Relaxed point defects in Er2RhSi3 (C2221)

Each is one defect in a periodic cell, named by the atoms that it adds and removes. Nearby atoms may have rearranged, and its site needn't be the most stable one. Unless it was free, the lattice is the bulk crystal's, which may come from another functional.

One Er vacancy (Er15Rh8Si24), relaxed in r2SCAN+rVV10:
47
Lattice="2.8413 -7.0001 5.6127 2.8413 -7.0001 -5.6127 5.6826 14.0002 0" pbc="T T T"
Si 8.572 4.685 -4.251
Si 5.689 -2.333 -4.24
Er 5.688 3.534 -4.2
Si 4.219 -5.837 -2.905
Si 7.055 1.167 -2.873
Si 7.07 -1.178 -2.761
Er 4.236 -0.007 -2.803
Er 7.088 6.994 -2.817
Si 4.201 -8.173 -2.732
Rh 5.671 -9.361 -1.409
Si 2.86 -4.683 -1.405
Er 5.678 -3.534 -1.43
Rh 2.836 -2.384 -1.382
Rh 8.523 -2.358 -1.402
Si 5.664 2.319 -1.399
Er 2.849 3.483 -1.409
Er 8.519 3.461 -1.396
Rh 5.672 4.633 -1.392
Er 5.683 10.454 -1.407
Si 7.127 -8.163 -0.064
Si 4.313 -1.172 -0.081
Er 4.27 -6.999 0.006
Si 9.98 -1.171 -0.04
Er 7.127 -0.001 -0.003
Si 9.985 1.172 0.045
Si 7.135 5.819 -0.041
Er 4.278 6.999 -0.003
Si 7.129 -5.818 0.05
Si 4.3 1.163 0.069
Si 7.129 8.162 0.051
Er 5.677 -10.437 1.429
Rh 5.677 -4.641 1.412
Er 2.847 -3.472 1.391
Si 5.674 -2.332 1.387
Rh 2.833 2.372 1.384
Rh 8.531 2.368 1.403
Er 5.682 3.518 1.409
Si 8.55 4.68 1.421
Rh 5.679 9.37 1.409
Si 4.204 -5.82 2.744
Si 7.071 1.175 2.745
Er 4.241 0.007 2.796
Er 7.085 7.015 2.822
Si 4.216 -8.155 2.922
Si 7.067 -1.169 2.86
Si 5.696 2.336 4.222
Si 2.885 -4.669 4.254
